Relaxed point defects in NaK3Se4Cu4 (P-3m1)

Each is one defect in a periodic cell, named by the atoms that it adds and removes. Nearby atoms may have rearranged, and its site needn't be the most stable one. Unless it was free, the lattice is the bulk crystal's, which may come from another functional.

Se in place of one Na atom (Cu28K21Na6Se29, charge -1), loosely relaxed in r2SCAN:
84
Lattice="8.2854 7.1754 0 -2.0714 10.7631 0 0 0 18.5479" pbc="T T T"
Na 2.048 3.545 0.009
Na 4.256 7.185 0.029
Na 6.232 10.737 -0.001
Na 1.949 10.77 0.01
Na 4.166 14.381 0.038
Na -0.002 7.188 0.05
Cu 6.215 15.629 1.857
Cu -0.012 4.78 2.007
Cu 4.127 4.761 2.01
Se 2.055 5.988 2.024
Cu 6.253 8.332 1.999
Cu 2.097 8.37 2.01
Se 4.158 9.577 2.015
Cu -0.039 11.919 1.996
Cu 4.146 11.955 1.959
Se 2.044 13.144 1.99
Se -0.01 2.415 2.054
Se 6.197 13.179 2.103
Se 6.122 5.986 2.321
Se 0.066 9.572 2.326
K 2.069 3.585 4.409
K -0.022 7.16 4.449
K 8.269 7.199 4.449
K 6.204 10.745 4.417
K 4.132 14.337 4.44
K 4.076 7.216 4.458
K 2.111 10.812 4.455
Cu -0.023 2.41 6.872
Se -0.011 4.787 6.869
Se 4.131 4.79 6.873
Cu 2.045 5.997 6.875
Cu 6.188 5.999 6.863
Se 2.059 8.378 6.889
Se 6.203 8.379 6.885
Cu -0.025 9.588 6.865
Cu 4.12 9.587 6.883
Se -0.009 11.967 6.877
Se 4.136 11.966 6.882
Cu 2.048 13.177 6.877
Cu 6.193 13.173 6.869
Se 6.203 15.552 6.88
K 2.066 3.591 9.264
K -0.017 7.187 9.285
K 4.15 7.184 9.274
K 2.066 10.763 9.276
K 6.21 10.772 9.281
K 4.154 14.364 9.283
K 6.212 17.931 9.284
Se 2.063 13.153 11.646
Se 0.006 2.41 11.662
Cu 0.021 4.782 11.676
Cu 4.165 4.776 11.659
Se 2.093 5.982 11.651
Se 6.219 5.989 11.686
Cu 2.104 8.366 11.678
Cu 6.231 8.368 11.686
Se 0.011 9.569 11.684
Se 4.15 9.574 11.704
Cu 0.015 11.946 11.676
Cu 4.156 11.946 11.687
Se 6.217 13.159 11.706
Cu 6.234 15.536 11.757
K 3.951 14.281 14.045
K 0.011 0.157 14.072
K 0.212 7.112 14.057
K 6.22 10.789 14.141
K 2.085 3.631 14.154
K 4.197 7.173 14.182
K 2.049 10.739 14.174
Se 6.212 15.453 15.721
Se 0.043 12.026 16.418
Cu 6.23 13.175 16.417
Se 6.175 8.441 16.45
Cu -0.006 2.383 16.607
Se 0.031 4.804 16.568
Se 4.227 4.86 16.594
Se 2.013 8.413 16.596
Cu 4.095 9.604 16.595
Se 4.152 12.002 16.574
Cu 2.071 13.235 16.584
Cu 2.108 6.023 16.655
Cu 6.445 6.013 16.69
Cu -0.185 9.562 16.675
Se 6.262 16.578 18.238

Se in place of one Na atom (Cu28K21Na6Se29, charge -3), loosely relaxed in r2SCAN:
84
Lattice="8.2854 7.1754 0 -2.0714 10.7631 0 0 0 18.5479" pbc="T T T"
Na 2.041 3.558 0.008
Na 0.156 7.135 0.128
Na 4 14.286 0.099
Cu 6.211 15.604 1.836
Cu 6.269 8.333 2.006
Se 4.174 9.558 2.005
Cu -0.026 11.896 2.027
Cu 4.149 11.934 2.016
Se 2.043 13.141 2.049
Se 0.01 2.396 2.076
Cu -0.022 4.761 2.073
Cu 4.131 4.77 2.079
Se 2.055 5.972 2.093
Cu 2.118 8.366 2.066
Se 6.194 13.135 2.246
Se 6.134 5.992 2.339
Se 0.077 9.56 2.35
K 2.065 3.572 4.418
K -0.038 7.176 4.442
K 6.208 10.708 4.423
K 2.129 10.807 4.443
K 4.152 14.352 4.433
K 6.209 17.929 4.422
K 4.086 7.223 4.453
Cu -0.015 2.407 6.888
Se -0.007 4.79 6.885
Se 4.135 4.796 6.885
Cu 2.044 6.005 6.889
Cu 6.192 6.002 6.877
Se 2.062 8.382 6.904
Se 6.211 8.379 6.9
Cu -0.019 9.594 6.878
Cu 4.125 9.59 6.895
Se -0.001 11.969 6.89
Se 4.141 11.972 6.898
Cu 2.059 13.184 6.892
Cu 6.199 13.177 6.884
Se 6.208 15.557 6.894
K 2.071 3.608 9.265
K -0.065 7.232 9.343
K 4.142 7.206 9.29
K 2.083 10.773 9.294
K 6.2 10.78 9.293
K 4.2 14.407 9.342
K 6.216 17.888 9.338
Se 0.007 2.449 11.576
Cu -0.005 4.816 11.636
Cu 4.177 4.803 11.633
Se 2.098 5.988 11.594
Se 6.208 6.026 11.612
Se 0.023 9.587 11.612
Cu 0.014 11.948 11.63
Se 2.048 13.171 11.591
Se 6.205 13.172 11.62
Cu 2.1 8.387 11.664
Cu 6.219 8.401 11.655
Se 4.147 9.596 11.736
Cu 4.16 11.962 11.668
Cu 6.219 15.578 12.317
K -0.014 0.504 14.072
K 0.389 7.001 14.07
K 3.779 14.139 14.079
K 2.063 3.626 14.192
K 4.289 7.158 14.207
K 1.967 10.7 14.206
K 6.196 10.977 14.245
Se 6.214 15.607 14.788
Cu 6.575 5.874 16.481
Se 6.208 8.419 16.505
Cu -0.333 9.387 16.49
Se -0.041 11.96 16.513
Se 4.214 4.798 16.564
Se -0.014 4.895 16.604
Cu 2.139 6.006 16.647
Se 2.04 8.408 16.556
Cu 4.136 9.646 16.594
Se 4.172 12.062 16.596
Cu 2.002 13.141 16.608
Cu 6.262 13.78 16.562
Cu -0.029 2.472 16.656
Se 6.214 15.782 18.005
Na 4.398 7.125 18.51
Na 1.859 10.678 18.517
Na 6.206 10.897 18.527

Se in place of one Na atom (Cu28K21Na6Se29, charge -2, atomic moments summing to 0.8 μB), loosely relaxed in r2SCAN:
84
Lattice="8.2854 7.1754 0 -2.0714 10.7631 0 0 0 18.5479" pbc="T T T"
Na 2.04 3.559 0.021
Na 0.176 7.124 0.127
Na 3.98 14.261 0.102
Cu 6.214 15.601 1.814
Cu 6.273 8.329 1.975
Cu 2.124 8.359 2.046
Se 4.174 9.554 2.015
Cu -0.034 11.895 1.993
Cu 4.148 11.928 2.013
Se 0.006 2.398 2.068
Cu -0.012 4.761 2.064
Cu 4.134 4.755 2.063
Se 2.065 5.969 2.095
Se 2.039 13.129 2.055
Se 6.198 13.138 2.202
Se 6.147 5.979 2.253
Se 0.065 9.549 2.256
K 2.061 3.57 4.436
K -0.023 7.176 4.45
K 8.281 7.175 4.421
K 6.209 10.718 4.435
K 2.102 10.788 4.447
K 4.141 14.35 4.442
K 4.112 7.21 4.456
Cu -0.018 2.411 6.888
Se -0.009 4.793 6.884
Se 4.137 4.796 6.882
Cu 2.046 6.005 6.887
Cu 6.193 6.004 6.879
Se 2.063 8.382 6.897
Se 6.211 8.381 6.896
Cu -0.02 9.593 6.88
Cu 4.124 9.592 6.891
Se -0.005 11.967 6.886
Se 4.138 11.972 6.892
Cu 2.056 13.182 6.889
Cu 6.196 13.178 6.882
Se 6.207 15.558 6.886
K 2.072 3.609 9.257
K -0.059 7.231 9.34
K 4.154 7.203 9.288
K 2.072 10.769 9.292
K 6.198 10.792 9.291
K 4.196 14.404 9.34
K 6.214 17.893 9.337
Se 0.004 2.455 11.584
Se 2.102 5.992 11.599
Cu 0.01 11.954 11.649
Se 2.047 13.169 11.599
Cu 0.003 4.819 11.653
Cu 4.176 4.798 11.65
Se 6.212 6.022 11.679
Cu 2.104 8.387 11.678
Cu 6.221 8.402 11.674
Se 0.019 9.589 11.677
Se 4.147 9.599 11.733
Cu 4.158 11.965 11.687
Se 6.208 13.179 11.685
Cu 6.225 15.572 12.269
K -0.014 0.497 14.065
K 0.391 7.006 14.069
K 3.776 14.15 14.075
K 2.064 3.628 14.183
K 4.261 7.174 14.198
K 1.991 10.716 14.202
K 6.198 10.944 14.233
Se 6.215 15.607 14.875
Cu 6.556 5.909 16.485
Se 6.204 8.414 16.512
Cu -0.326 9.428 16.482
Se -0.037 11.97 16.514
Cu 6.262 13.743 16.538
Se 4.213 4.807 16.574
Se -0.018 4.895 16.614
Cu 2.135 6.011 16.65
Se 2.033 8.419 16.571
Cu 4.134 9.646 16.603
Se 4.183 12.064 16.602
Cu 2.009 13.148 16.612
Cu -0.031 2.468 16.663
Se 6.21 15.779 17.953
Na 4.346 7.14 18.519
Na 1.904 10.704 18.525
Na 6.209 10.857 18.545

Se in place of one Cu atom (Cu27K21Na7Se29, charge +1), loosely relaxed in r2SCAN:
84
Lattice="8.2854 7.1754 0 -2.0714 10.7631 0 0 0 18.5479" pbc="T T T"
Cu 0.002 4.773 1.923
Cu 4.145 4.771 1.923
Cu 2.079 8.363 1.903
Cu 6.225 8.358 1.923
Cu 4.157 11.948 1.927
Cu 0.006 11.955 1.926
Cu 6.219 15.54 1.918
Se -0.004 2.395 1.982
Se 2.06 5.979 1.985
Se 6.208 5.981 1.995
Se -0.007 9.578 1.985
Se 4.147 9.568 1.988
Se 2.067 13.158 2.001
Se 6.21 13.157 2.003
K 4.086 7.148 4.304
K -0.015 7.237 4.305
K 2.116 10.745 4.293
K 4.14 14.355 4.331
K 2.025 3.578 4.38
K 8.26 7.203 4.372
K 6.275 10.73 4.396
Se 0.109 2.277 6.834
Se 4.107 4.77 6.837
Se 0.009 5.157 6.839
Cu 6.165 5.881 6.837
Cu 2.136 6.029 6.839
Se 5.909 8.198 6.84
Se 2.053 8.367 6.839
Cu 0.007 9.502 6.837
Cu 4.078 9.608 6.84
Se 0.285 11.808 6.839
Se 4.146 11.969 6.84
Cu 2.165 13.204 6.838
Cu 6.168 13.196 6.838
Se 6.196 15.57 6.837
K 2.029 3.574 9.301
K 8.266 7.2 9.308
K 6.278 10.728 9.287
K 4.091 7.145 9.377
K -0.012 7.237 9.375
K 2.12 10.744 9.39
K 4.144 14.353 9.351
Se 0.001 2.391 11.715
Cu 0.01 4.769 11.717
Cu 4.15 4.767 11.719
Se 2.066 5.976 11.715
Se 6.211 5.979 11.704
Cu 2.085 8.359 11.739
Cu 6.231 8.356 11.718
Se -0.002 9.574 11.715
Se 4.152 9.566 11.712
Cu 4.165 11.944 11.716
Cu 0.013 11.951 11.715
Se 2.072 13.155 11.701
Se 6.216 13.154 11.697
Cu 6.224 15.538 11.721
K 2.068 3.588 14.153
K -0.009 7.177 14.155
K 4.14 7.175 14.155
K 8.283 7.175 14.154
K 2.067 10.766 14.154
K 6.212 10.766 14.154
K 4.139 14.351 14.151
Cu -0.019 2.405 16.6
Se -0.008 4.785 16.553
Se 4.135 4.784 16.553
Cu 2.054 5.992 16.601
Cu 6.196 5.991 16.603
Se 2.062 8.373 16.555
Se 6.206 8.372 16.552
Cu -0.018 9.581 16.605
Cu 4.124 9.578 16.604
Se -0.009 11.961 16.553
Se 4.135 11.96 16.554
Cu 2.053 13.167 16.602
Cu 6.196 13.167 16.604
Se 6.206 15.548 16.558
Na 2.062 3.592 18.53
Na -0.001 7.179 18.529
Na 4.14 7.168 18.529
Na 8.274 7.184 18.53
Na 2.068 10.774 18.532
Na 6.205 10.762 18.532
Na 4.14 14.346 18.535

K in place of one Se atom (Cu28K22Na7Se27, charge +1), loosely relaxed in r2SCAN:
84
Lattice="8.2854 7.1754 0 -2.0714 10.7631 0 0 0 18.5479" pbc="T T T"
Na 6.104 10.811 0.009
K 1.012 1.87 1.425
Cu -0.151 4.839 2.001
Cu 4.115 5.052 2.021
Se 1.935 5.985 2.045
Cu 1.918 8.435 1.977
Cu 6.254 8.614 2.045
Se -0.205 9.496 2.032
Se 4.016 9.552 2.029
Cu 3.93 11.905 1.984
Se 6.052 13.144 2.018
Se 2.044 13.381 2.049
Cu 5.94 15.479 2.024
Se 6.174 6.196 2.053
Cu 1.474 11.11 2.085
K 2.07 3.659 4.545
K -0.065 7.165 4.499
K 4.107 7.246 4.518
K 6.16 10.798 4.5
K 4.094 14.356 4.53
K 8.232 7.148 4.553
K 2.131 10.705 4.805
Cu -0.033 2.418 6.883
Se -0.018 4.791 6.89
Se 4.127 4.795 6.907
Cu 2.038 5.991 6.925
Cu 6.18 6 6.915
Se 6.204 8.375 6.915
Cu -0.04 9.575 6.94
Se -0.023 11.966 6.89
Cu 2.041 13.182 6.94
Cu 6.191 13.175 6.924
Se 6.191 15.549 6.905
Se 2.054 8.357 6.975
Cu 4.135 9.573 6.977
Se 4.138 11.969 6.973
K 2.054 3.592 9.315
K -0.019 7.17 9.328
K 4.144 7.168 9.335
K 8.276 7.183 9.315
K 2.057 10.77 9.337
K 6.227 10.765 9.326
K 4.137 14.366 9.328
Se 0 2.395 11.714
Cu 0.013 4.774 11.71
Cu 4.152 4.773 11.714
Se 2.068 5.981 11.715
Se 6.215 5.983 11.717
Cu 2.083 8.363 11.709
Cu 6.229 8.362 11.71
Se -0.004 9.572 11.715
Se 4.143 9.573 11.714
Cu 0.01 11.95 11.707
Cu 4.155 11.948 11.707
Se 2.066 13.16 11.711
Se 6.213 13.157 11.71
Cu 6.226 15.539 11.711
K 4.145 7.19 14.043
K 0.011 0.025 14.095
K 2.04 3.57 14.095
K -0.016 7.174 14.066
K 2.048 10.787 14.071
K 6.239 10.768 14.086
K 4.139 14.335 14.057
Se 4.131 4.8 16.415
Se 2.061 8.387 16.431
Se 6.189 15.519 16.446
Cu 2.042 6.044 16.459
Cu 6.164 5.985 16.454
Se 6.219 8.364 16.508
Cu 4.165 9.568 16.453
Se 4.137 11.964 16.463
Cu 6.196 13.152 16.548
Se 0 4.798 16.564
Cu -0.049 9.577 16.555
Cu 2.032 13.178 16.55
Cu -0.03 2.429 16.685
Se -0.032 11.966 16.663
Na 2.2 10.664 18.16
Na 2.272 4.024 18.393
Na 5.964 17.592 18.384
Na -0.077 7.177 18.53
Na 4.126 7.286 18.502
Na 4.076 14.335 18.5

K in place of one Se atom (Cu28K22Na7Se27, charge +3), relaxed in r2SCAN:
84
Lattice="8.2854 7.1754 0 -2.0714 10.7631 0 0 0 18.5479" pbc="T T T"
K 0.047 2.424 1.477
Cu 4.288 4.892 1.977
Cu 0.005 5.523 1.971
Cu 5.631 8.046 1.967
Cu 2.017 8.309 1.964
Se -0.04 9.482 2.041
Se 4.024 9.607 2.035
Cu 0.637 11.619 1.971
Cu 4.013 11.929 1.982
Cu 6.273 15.389 1.975
Se 6.368 5.935 2.063
Se 2.196 5.967 2.059
Se 6.085 13.072 2.053
Se 2.109 13.306 2.053
K 2.188 3.653 4.641
K 6.101 10.809 4.637
K 4.151 14.35 4.636
K 6.225 17.812 4.642
K 0.016 7.223 4.678
K 4.101 7.165 4.667
K 2.106 10.719 4.672
Cu -0.011 2.403 6.849
Se 0 4.777 6.853
Cu 6.203 5.993 6.949
Se 6.22 8.371 6.862
Se -0.001 11.961 6.856
Se 4.141 11.958 6.947
Cu 6.202 13.164 6.949
Se 4.15 4.784 6.954
Cu 2.056 5.987 6.958
Se 2.072 8.366 6.971
Cu -0.011 9.583 6.961
Cu 4.132 9.573 6.961
Cu 2.06 13.165 6.95
Se 6.215 15.54 6.954
K 0.001 0.014 9.334
K 2.06 3.578 9.333
K 6.23 10.756 9.332
K -0.003 7.165 9.352
K 4.154 7.177 9.353
K 2.066 10.77 9.353
K 4.144 14.349 9.357
Se 0.002 2.391 11.726
Cu 0.013 4.772 11.715
Cu 4.153 4.774 11.713
Se 2.074 5.976 11.724
Se 6.22 5.983 11.72
Cu 2.083 8.362 11.712
Cu 6.227 8.363 11.714
Se -0.001 9.568 11.724
Se 4.148 9.569 11.725
Cu 0.009 11.95 11.715
Cu 4.156 11.948 11.713
Se 6.218 13.149 11.719
Se 2.068 13.156 11.72
Cu 6.227 15.538 11.712
K -0.006 7.157 14.024
K 4.16 7.183 14.023
K 2.053 10.776 14.021
K 4.143 14.35 14.011
K -0.006 0.035 14.068
K 2.043 3.57 14.068
K 6.243 10.752 14.068
Se 4.158 4.799 16.409
Se 2.062 8.371 16.415
Se 4.116 11.964 16.415
Se 6.212 15.528 16.417
Cu 2.037 5.991 16.472
Cu 6.2 6.003 16.506
Cu -0.013 9.606 16.473
Cu 4.132 9.564 16.461
Cu 2.047 13.171 16.5
Cu 6.198 13.16 16.5
Cu -0.019 2.407 16.742
Se -0.008 4.77 16.719
Se 6.223 8.378 16.706
Se -0.017 11.975 16.737
Na 4.018 7.152 18.301
Na 0.019 7.305 18.276
Na 2.158 10.675 18.289
Na 2.402 3.807 18.362
Na 5.875 10.925 18.353
Na 4.145 14.344 18.377
Na 6.209 17.569 18.364

K in place of one Se atom (Cu28K22Na7Se27, charge -1), loosely relaxed in r2SCAN:
84
Lattice="8.2854 7.1754 0 -2.0714 10.7631 0 0 0 18.5479" pbc="T T T"
Na 4.17 7.11 0.034
Na 1.956 10.7 0.028
Na 4.199 14.269 0.029
Na -2.035 10.768 0.123
K 0.058 3.625 1.524
Cu 6.303 8.373 1.857
Cu 4.358 4.678 2.038
Se 6.317 5.934 1.997
Cu 0.029 6.806 2.026
Cu 2.007 8.237 1.96
Se 4.086 9.417 2.001
Cu 4.012 11.764 1.99
Se 6.125 13.017 2.036
Se 2.095 13.092 2.032
Cu 6.249 15.41 1.975
Se 2.238 5.803 2.081
Se -0.03 9.509 2.078
Cu -0.081 11.966 2.179
K 4.208 7.134 4.396
K 8.262 7.165 4.398
K 2.01 10.717 4.443
K 4.195 14.298 4.436
K 2.186 3.535 4.513
K 6.138 10.684 4.454
K 0.023 7.212 4.778
Cu -0.001 2.364 6.872
Se 0.011 4.742 6.905
Se 4.168 4.752 6.907
Cu 2.091 5.953 6.926
Cu 6.211 5.97 6.899
Se 6.222 8.342 6.904
Cu 4.141 9.546 6.891
Se 0.013 11.933 6.943
Se 4.147 11.925 6.889
Cu 2.075 13.134 6.917
Cu 6.2 13.13 6.925
Se 2.092 8.343 6.968
Cu -0.009 9.57 6.962
Se 6.211 15.524 6.957
K 2.074 3.558 9.297
K -0.001 7.145 9.31
K 4.161 7.149 9.301
K 2.079 10.749 9.309
K 6.214 10.727 9.288
K 4.134 14.323 9.303
K 6.206 17.929 9.302
Se -0.008 2.373 11.693
Cu 0.003 4.75 11.692
Cu 4.144 4.75 11.698
Se 2.062 5.956 11.686
Se 6.206 5.959 11.687
Cu 2.075 8.339 11.69
Cu 6.217 8.34 11.707
Se -0.012 9.548 11.698
Se 4.136 9.548 11.688
Cu 0.002 11.928 11.701
Cu 4.15 11.925 11.696
Se 2.062 13.136 11.708
Se 6.206 13.132 11.689
Cu 6.217 15.517 11.692
K 2.018 3.561 14.124
K -0.02 7.134 14.08
K 4.127 7.135 14.073
K 8.258 7.189 14.114
K 2.048 10.742 14.066
K 6.243 10.722 14.118
K 4.144 14.337 14.075
Se 4.16 4.75 16.423
Se 2.038 8.337 16.395
Se 6.164 8.335 16.43
Cu 4.077 9.522 16.428
Se 4.12 11.916 16.408
Se 6.187 15.527 16.421
Cu 2.068 5.939 16.525
Cu 6.199 5.977 16.537
Cu -0.041 9.606 16.463
Se -0.023 11.961 16.472
Cu 2.074 13.117 16.46
Cu 6.183 13.124 16.503
Se -0.009 4.733 16.59
Cu -0.067 2.356 16.779
Na -0.025 7.282 18.084
Na 5.791 10.642 18.422
Na 2.527 3.532 18.461

K in place of one Se atom (Cu28K22Na7Se27, charge +2, atomic moments summing to 0.5 μB), relaxed in r2SCAN:
84
Lattice="8.2854 7.1754 0 -2.0714 10.7631 0 0 0 18.5479" pbc="T T T"
K 0.365 2.455 1.329
Cu 4.192 4.839 2.008
Cu -0.058 5.425 2.016
Se 2.122 5.961 2.043
Se 6.213 5.988 2.025
Cu 1.967 8.321 1.968
Se -0.12 9.429 2.048
Se 3.989 9.563 2.025
Cu 0.663 11.524 2.044
Cu 4.024 11.897 2.008
Se 6.045 13.125 2.033
Cu 6.105 15.465 2.007
Cu 5.911 8.278 2.061
Se 2.082 13.26 2.056
K 2.136 3.63 4.615
K -0.008 7.216 4.643
K 4.123 7.185 4.594
K 6.14 10.777 4.566
K 4.137 14.353 4.597
K 6.178 17.872 4.576
K 2.122 10.709 4.668
Cu -0.017 2.401 6.877
Se -0.003 4.778 6.877
Se 4.144 4.783 6.926
Cu 2.056 5.987 6.94
Cu 6.197 5.993 6.934
Se 6.214 8.368 6.901
Cu -0.018 9.581 6.943
Se -0.003 11.957 6.872
Se 4.144 11.957 6.933
Cu 2.059 13.163 6.934
Cu 6.201 13.165 6.931
Se 6.208 15.544 6.93
Se 2.072 8.363 6.953
Cu 4.137 9.572 6.952
K 0 0.006 9.328
K 2.066 3.58 9.326
K -0.004 7.168 9.338
K 4.151 7.172 9.342
K 2.068 10.765 9.34
K 6.226 10.758 9.328
K 4.143 14.35 9.341
Se 0.004 2.391 11.723
Cu 0.018 4.769 11.713
Cu 4.158 4.77 11.715
Se 2.075 5.977 11.72
Se 6.221 5.981 11.717
Cu 2.087 8.358 11.712
Cu 6.232 8.359 11.712
Se 0.001 9.567 11.723
Se 4.148 9.569 11.721
Cu 0.015 11.945 11.713
Cu 4.159 11.944 11.712
Se 6.22 13.15 11.715
Se 2.07 13.155 11.719
Cu 6.232 15.533 11.712
K 0.001 7.16 14.045
K 4.157 7.19 14.031
K 2.056 10.773 14.044
K 4.155 14.342 14.022
K 0.004 0.025 14.072
K 2.046 3.573 14.073
K 6.24 10.758 14.073
Se 4.171 4.802 16.385
Se 4.134 11.958 16.446
Se 6.217 15.525 16.432
Cu 2.058 6.01 16.49
Cu 6.208 6 16.486
Se 2.068 8.375 16.453
Cu -0.014 9.602 16.514
Cu 4.138 9.561 16.474
Cu 2.063 13.167 16.502
Cu 6.207 13.152 16.533
Se 6.227 8.374 16.615
Cu -0.021 2.409 16.678
Se 0.01 4.773 16.69
Se -0.012 11.977 16.713
Na 2.448 3.852 18.331
Na 2.167 10.678 18.328
Na 4.108 7.192 18.43
Na -0.011 7.281 18.355
Na 5.903 10.857 18.44
Na 4.131 14.345 18.422
Na 6.141 17.586 18.401

Na in place of one Se atom (Cu28K21Na8Se27, charge +1), relaxed in r2SCAN:
84
Lattice="8.2854 7.1754 0 -2.0714 10.7631 0 0 0 18.5479" pbc="T T T"
Na 0.165 2.316 1.729
Cu -0.022 5.05 1.932
Cu 5.984 8.328 1.942
Cu 4.165 4.872 1.965
Se 2.08 5.993 2.01
Se 6.217 6.018 2.017
Cu 1.981 8.364 1.953
Se -0.093 9.491 2.03
Se 4.031 9.583 1.999
Cu 0.478 11.694 1.956
Cu 4.113 11.946 1.964
Se 6.155 13.171 2.005
Se 2.12 13.273 2.031
Cu 6.13 15.523 1.968
K 2.122 3.629 4.503
K -0.012 7.163 4.51
K 4.13 7.195 4.502
K 6.169 10.788 4.481
K 4.15 14.357 4.516
K 6.195 17.885 4.511
K 2.093 10.74 4.551
Cu -0.015 2.404 6.849
Se 0 4.78 6.86
Se 4.144 4.786 6.885
Cu 2.056 5.99 6.892
Cu 6.199 5.994 6.892
Se 2.069 8.366 6.892
Se 6.214 8.371 6.866
Cu -0.016 9.578 6.892
Cu 4.131 9.576 6.897
Se -0.002 11.958 6.853
Se 4.142 11.958 6.89
Cu 2.057 13.168 6.891
Cu 6.202 13.163 6.892
Se 6.212 15.542 6.891
K 0.002 0.006 9.296
K 2.067 3.582 9.296
K -0.001 7.17 9.306
K 4.147 7.175 9.307
K 2.069 10.764 9.306
K 6.224 10.758 9.298
K 4.143 14.351 9.308
Se 0.004 2.391 11.705
Cu 0.017 4.769 11.702
Cu 4.158 4.77 11.704
Se 2.075 5.977 11.707
Se 6.219 5.98 11.706
Cu 2.088 8.357 11.704
Cu 6.232 8.358 11.703
Se 0.002 9.567 11.709
Se 4.148 9.568 11.709
Cu 0.016 11.945 11.704
Cu 4.16 11.944 11.705
Se 2.072 13.155 11.708
Se 6.218 13.152 11.705
Cu 6.231 15.534 11.703
K 0.002 0.024 14.105
K 2.051 3.572 14.106
K -0.003 7.166 14.075
K 4.153 7.174 14.072
K 2.064 10.771 14.078
K 6.242 10.753 14.1
K 4.145 14.349 14.071
Se 4.146 4.786 16.486
Cu 2.053 5.999 16.528
Cu 6.193 5.992 16.535
Se 2.071 8.372 16.477
Cu -0.012 9.584 16.538
Cu 4.142 9.57 16.512
Se 4.141 11.958 16.484
Cu 2.06 13.165 16.549
Cu 6.206 13.164 16.545
Se 6.211 15.537 16.485
Se 0.002 4.783 16.578
Se 6.217 8.368 16.562
Se -0.006 11.961 16.622
Cu -0.016 2.409 16.743
Na 2.235 3.727 18.444
Na -0.012 7.222 18.438
Na 4.095 7.188 18.449
Na 2.151 10.712 18.378
Na 6.173 17.74 18.438
Na 6.07 10.841 18.481
Na 4.141 14.351 18.472

Na in place of one Se atom (Cu28K21Na8Se27, charge -1), relaxed in r2SCAN:
84
Lattice="8.2854 7.1754 0 -2.0714 10.7631 0 0 0 18.5479" pbc="T T T"
Na 4.171 7.181 0.01
Na -2.039 10.688 0.009
Cu 0.104 11.891 1.675
Na -0.005 2.541 1.801
Cu 1.993 8.289 1.946
Cu 4.231 4.734 1.98
Se 2.162 5.92 1.995
Se 6.226 6 1.994
Se -0.028 9.487 1.998
Se 4.016 9.53 1.957
Cu 4.155 11.89 1.968
Se 2.152 13.142 2.029
Se 6.155 13.184 1.987
Cu 6.182 15.543 1.953
Cu -0.001 5.17 2.082
Cu 6.063 8.362 2.2
K 0.003 0.008 4.384
K 2.091 3.566 4.403
K 4.145 7.189 4.446
K 2.02 10.757 4.38
K 4.155 14.364 4.435
K -0.002 7.191 4.475
K 6.078 10.824 4.48
Cu -0.028 2.406 6.845
Se -0.005 4.787 6.893
Se 4.137 4.783 6.86
Cu 2.055 5.989 6.868
Cu 6.197 5.997 6.878
Se 2.062 8.374 6.877
Se 6.202 8.371 6.922
Cu -0.019 9.585 6.856
Cu 4.119 9.581 6.892
Se -0.011 11.962 6.864
Se 4.126 11.964 6.907
Cu 2.049 13.166 6.862
Cu 6.195 13.169 6.888
Se 6.207 15.552 6.871
K 0.002 0.003 9.273
K 2.07 3.584 9.268
K -0.001 7.176 9.276
K 4.137 7.17 9.279
K 2.063 10.762 9.276
K 6.217 10.762 9.281
K 4.14 14.358 9.276
Se 0.006 2.39 11.688
Cu 0.016 4.769 11.7
Cu 4.158 4.77 11.694
Se 2.076 5.976 11.695
Se 6.219 5.978 11.697
Cu 2.089 8.356 11.69
Cu 6.232 8.357 11.698
Se 0.003 9.563 11.681
Se 4.152 9.563 11.688
Cu 0.019 11.945 11.7
Cu 4.162 11.944 11.693
Se 2.077 13.156 11.682
Se 6.22 13.151 11.698
Cu 6.23 15.533 11.693
K -0.004 0.02 14.122
K 2.048 3.586 14.127
K 0.004 7.164 14.112
K 4.153 7.166 14.116
K 2.106 10.741 14.077
K 6.259 10.74 14.146
K 4.153 14.351 14.104
Se 0.043 11.934 16.358
Se 4.16 4.773 16.491
Se 2.082 8.35 16.473
Se 6.237 8.37 16.521
Cu 0.005 9.573 16.483
Cu 4.142 9.555 16.54
Se 4.16 11.947 16.466
Cu 2.081 13.15 16.478
Se 6.221 15.543 16.485
Se 0.01 4.769 16.554
Cu 2.066 5.975 16.578
Cu 6.21 5.997 16.567
Cu 6.221 13.161 16.559
Cu 0.045 2.378 16.82
Na 2.256 3.577 18.513
Na -0.016 7.23 18.491
Na 2.08 10.738 18.475
Na 6.062 10.795 18.528
Na 4.133 14.339 18.532
